Relaxed crystal structures

BiRuF6 (R-3), relaxed in r2SCAN:
{"group": "R-3", "cell": {"a": 5.303, "c": 14.885}, "sites": [["Bi", "3a", 0, 0, 0], ["Ru", "3b", 0, 0, 0.5], ["F", "18f", -0.0047, 0.3025, 0.5788]]}

BiTeF (P4/nmm), relaxed in r2SCAN:
{"group": "P4/nmm", "origin": 2, "cell": {"a": 4.278, "c": 7.386}, "sites": [["F", "2a", 0.75, 0.25, 0], ["Bi", "2c", 0.25, 0.25, 0.2165], ["Te", "2c", 0.25, 0.25, 0.6441]]}

BiTeF (R-3m), relaxed in r2SCAN:
{"group": "R-3m", "cell": {"a": 4.291, "c": 29.93}, "sites": [["Bi", "3a", 0, 0, 0], ["Bi", "3b", 0, 0, 0.5], ["Te", "6c", 0, 0, 0.3957], ["F", "6c", 0, 0, 0.1688]]}

Bi2TeF4 (R-3m), relaxed in r2SCAN:
{"group": "R-3m", "cell": {"a": 4.18, "c": 23.507}, "sites": [["Te", "3a", 0, 0, 0], ["Bi", "6c", 0, 0, 0.2397], ["F", "6c", 0, 0, 0.1414], ["F", "6c", 0, 0, 0.4362]]}

BiF3 (P63/mmc), relaxed in r2SCAN:
{"group": "P6_3/mmc", "cell": {"a": 4.079, "c": 7.155}, "sites": [["Bi", "2c", "1/3", "2/3", 0.25], ["F", "2b", 0, 0, 0.25], ["F", "4f", "1/3", "2/3", 0.5781]]}

Tl3BiF6 (P21/c), relaxed in r2SCAN:
{"group": "P2_1/n", "cell": {"a": 6.407, "b": 7.02, "c": 9.383, "beta": 91.84}, "sites": [["Bi", "2a", 0, 0, 0], ["Tl", "2d", 0, 0, 0.5], ["Tl", "4e", 0.5179, 0.9507, 0.2434], ["F", "4e", 0.1224, 0.064, 0.2253], ["F", "4e", 0.6947, 0.1556, 0.0369], ["F", "4e", 0.1585, 0.2686, 0.9242]]}

Bi8SiF6 (P422), relaxed in r2SCAN:
{"group": "P422", "cell": {"a": 7.367, "c": 7.1}, "sites": [["Bi", "8p", 0.272, 0.1193, 0.1897], ["Si", "1d", 0.5, 0.5, 0.5], ["F", "4m", 0.268, 0.5, 0.5], ["F", "2h", 0.5, 0.5, 0.2627]]}

Bi8SiF6 (P1), relaxed in r2SCAN:
{"group": "P1", "cell": {"a": 7.531, "b": 7.5, "c": 6.796, "alpha": 90.9, "beta": 94.77, "gamma": 88.54}, "sites": [["Bi", "1a", 0.303, 0.105, 0.169], ["Bi", "1a", 0.9348, 0.2677, 0.2538], ["Bi", "1a", 0.7773, 0.8921, 0.2317], ["Bi", "1a", 0.144, 0.7246, 0.1458], ["Bi", "1a", 0.2144, 0.9082, 0.7516], ["Bi", "1a", 0.0818, 0.2936, 0.8221], ["Bi", "1a", 0.7015, 0.1618, 0.8694], ["Bi", "1a", 0.8354, 0.7713, 0.7957], ["Si", "1a", 0.4606, 0.4868, 0.527], ["F", "1a", 0.6818, 0.433, 0.5349], ["F", "1a", 0.236, 0.5368, 0.5189], ["F", "1a", 0.5031, 0.7054, 0.5], ["F", "1a", 0.4152, 0.2647, 0.553], ["F", "1a", 0.4759, 0.5115, 0.774], ["F", "1a", 0.4414, 0.4576, 0.2794]]}

Bi8SiF6 (P1), relaxed in HSEsol:
{"group": "P1", "cell": {"a": 7.493, "b": 7.43, "c": 6.625, "alpha": 91.02, "beta": 95.09, "gamma": 87.73}, "sites": [["Bi", "1a", 0.303, 0.105, 0.169], ["Bi", "1a", 0.9441, 0.2768, 0.2721], ["Bi", "1a", 0.7825, 0.9087, 0.248], ["Bi", "1a", 0.1382, 0.7303, 0.1428], ["Bi", "1a", 0.1986, 0.9205, 0.7433], ["Bi", "1a", 0.0737, 0.3062, 0.8285], ["Bi", "1a", 0.6964, 0.1831, 0.8868], ["Bi", "1a", 0.8231, 0.7919, 0.798], ["Si", "1a", 0.4553, 0.4939, 0.5289], ["F", "1a", 0.6763, 0.4391, 0.5333], ["F", "1a", 0.2306, 0.5449, 0.5246], ["F", "1a", 0.4941, 0.712, 0.495], ["F", "1a", 0.4134, 0.2721, 0.5618], ["F", "1a", 0.476, 0.5233, 0.7802], ["F", "1a", 0.4301, 0.4596, 0.2773]]}

Bi10SiF6 (P-1), relaxed in r2SCAN:
{"group": "P-1", "cell": {"a": 5.029, "b": 4.533, "c": 19.304, "alpha": 90.37, "beta": 96.82, "gamma": 89.03}, "sites": [["Bi", "2i", 0.7961, 0.2546, 0.0005], ["Bi", "2i", 0.8346, 0.2509, 0.1618], ["Bi", "2i", 0.4382, 0.7591, 0.1835], ["Bi", "2i", 0.4961, 0.7683, 0.3473], ["Bi", "2i", 1.0852, 0.2784, 0.3248], ["Si", "1b", 0, 0, 0.5], ["F", "2i", 0.283, 0.1869, 0.5138], ["F", "2i", 0.8867, 0.2314, 0.4305], ["F", "2i", 0.8617, 0.2246, 0.5561]]}

Bi5GaF6 (R32), relaxed in r2SCAN:
{"group": "R32", "cell": {"a": 7.937, "c": 14.321}, "sites": [["Bi", "9d", 0.2499, 0, 0], ["Bi", "6c", 0, 0, 0.1593], ["Ga", "3b", 0, 0, 0.5], ["F", "18f", 0.2247, 0.1213, 0.5771]]}

Bi8TiF6 (P1), relaxed in r2SCAN:
{"group": "P1", "cell": {"a": 7.614, "b": 7.565, "c": 6.843, "alpha": 91.29, "beta": 94.52, "gamma": 88.06}, "sites": [["Bi", "1a", 0.3, 0.104, 0.166], ["Bi", "1a", 0.9398, 0.2749, 0.2614], ["Bi", "1a", 0.7793, 0.9051, 0.2401], ["Bi", "1a", 0.1368, 0.731, 0.1428], ["Bi", "1a", 0.2045, 0.9147, 0.7512], ["Bi", "1a", 0.0763, 0.2973, 0.8297], ["Bi", "1a", 0.7011, 0.1712, 0.885], ["Bi", "1a", 0.8304, 0.7836, 0.804], ["Ti", "1a", 0.4579, 0.492, 0.5281], ["F", "1a", 0.7008, 0.4377, 0.5371], ["F", "1a", 0.211, 0.5443, 0.5203], ["F", "1a", 0.4986, 0.7311, 0.4946], ["F", "1a", 0.4154, 0.2478, 0.5601], ["F", "1a", 0.474, 0.5217, 0.798], ["F", "1a", 0.4327, 0.453, 0.2572]]}

Bi8SiF6 (I4mm), relaxed in r2SCAN:
{"group": "I4mm", "cell": {"a": 8.19, "c": 11.469}, "sites": [["Bi", "8c", 0.187, 0.187, 0], ["Bi", "8d", 0.2648, 0, 0.2387], ["Si", "2a", 0, 0, 0.6456], ["F", "2a", 0, 0, 0.4985], ["F", "2a", 0, 0, 0.7923], ["F", "8d", 0.2083, 0, 0.6466]]}

Bi8SiF6 (C2/c), relaxed in r2SCAN:
{"group": "C2/c", "cell": {"a": 10.344, "b": 10.856, "c": 13.252, "beta": 92.16}, "sites": [["Bi", "8f", 0.0428, 0.3353, 0.1369], ["Bi", "8f", 0.1054, 0.2908, 0.8361], ["Bi", "8f", 0.1591, 0.4056, 0.6169], ["Bi", "8f", 0.2255, 0.4485, 0.3154], ["Si", "4a", 0, 0, 0], ["F", "8f", 0.0096, 0.0276, 0.1252], ["F", "8f", 0.0792, 0.1368, 0.5194], ["F", "8f", 0.145, 0.0725, 0.9873]]}

Bi8TiF6 (P4/nmm), relaxed in r2SCAN:
{"group": "P4/nmm", "origin": 2, "cell": {"a": 10.085, "c": 7.834}, "sites": [["Bi", "8i", 0.25, 0.0324, 0.0851], ["Bi", "8j", 0.0956, 0.0956, 0.7434], ["Ti", "2b", 0.75, 0.25, 0.5], ["F", "4f", 0.75, 0.25, 0.2626], ["F", "8h", 0.6177, 0.3823, 0.5]]}

Bi8TiF6 (P21/m), relaxed in r2SCAN:
{"group": "P2_1/m", "cell": {"a": 7.647, "b": 10.065, "c": 10.299, "beta": 91.04}, "sites": [["Bi", "2e", 0.067, 0.25, 0.4798], ["Bi", "2e", 0.1161, 0.25, 0.0559], ["Bi", "4f", 0.092, 0.0318, 0.267], ["Bi", "4f", 0.2406, 0.5963, 0.9107], ["Bi", "4f", 0.2734, 0.5949, 0.6111], ["Ti", "2e", 0.5089, 0.25, 0.7677], ["F", "2e", 0.2695, 0.25, 0.7353], ["F", "2e", 0.7483, 0.25, 0.8084], ["F", "4f", 0.5412, 0.1169, 0.6427], ["F", "4f", 0.4802, 0.118, 0.8965]]}

Bi8TiF6 (Pmmn), relaxed in r2SCAN:
{"group": "Pmmn", "origin": 2, "cell": {"a": 9.25, "b": 10.9, "c": 8.114}, "sites": [["Bi", "4e", 0.25, 0.0496, 0.0737], ["Bi", "4f", 0.0105, 0.25, 0.0761], ["Bi", "8g", 0.0836, 0.1095, 0.7446], ["Ti", "2b", 0.25, 0.75, 0.5418], ["F", "4f", 0.547, 0.25, 0.4485], ["F", "4e", 0.25, 0.628, 0.3808], ["F", "4e", 0.25, 0.6297, 0.709]]}

Bi8TiF6 (P4212), relaxed in r2SCAN:
{"group": "P42_12", "cell": {"a": 10.089, "c": 8.305}, "sites": [["Bi", "8g", 0.0121, 0.2823, 0.4297], ["Bi", "8g", 0.1639, 0.3566, 0.751], ["Ti", "2a", 0, 0, 0], ["F", "4e", 0.3681, 0.3681, 0], ["F", "8g", 0.0934, 0.0922, 0.1596]]}

Bi8TiF6 (C2/m), relaxed in r2SCAN:
{"group": "C2/m", "cell": {"a": 14.354, "b": 14.389, "c": 7.694, "beta": 91.14}, "sites": [["Bi", "8j", 0.3673, 0.1081, 0.0757], ["Bi", "8j", 0.1519, 0.1075, 0.1043], ["Bi", "4i", 0.3952, 0, 0.7239], ["Bi", "4i", 0.0903, 0, 0.7616], ["Bi", "8j", 0.2417, 0.1528, 0.7433], ["Ti", "4h", 0, 0.2395, 0.5], ["F", "4h", 0, 0.3697, 0.5], ["F", "4h", 0, 0.1076, 0.5], ["F", "8j", 0.1293, 0.2384, 0.4614], ["F", "8j", 0.0244, 0.2356, 0.7385]]}
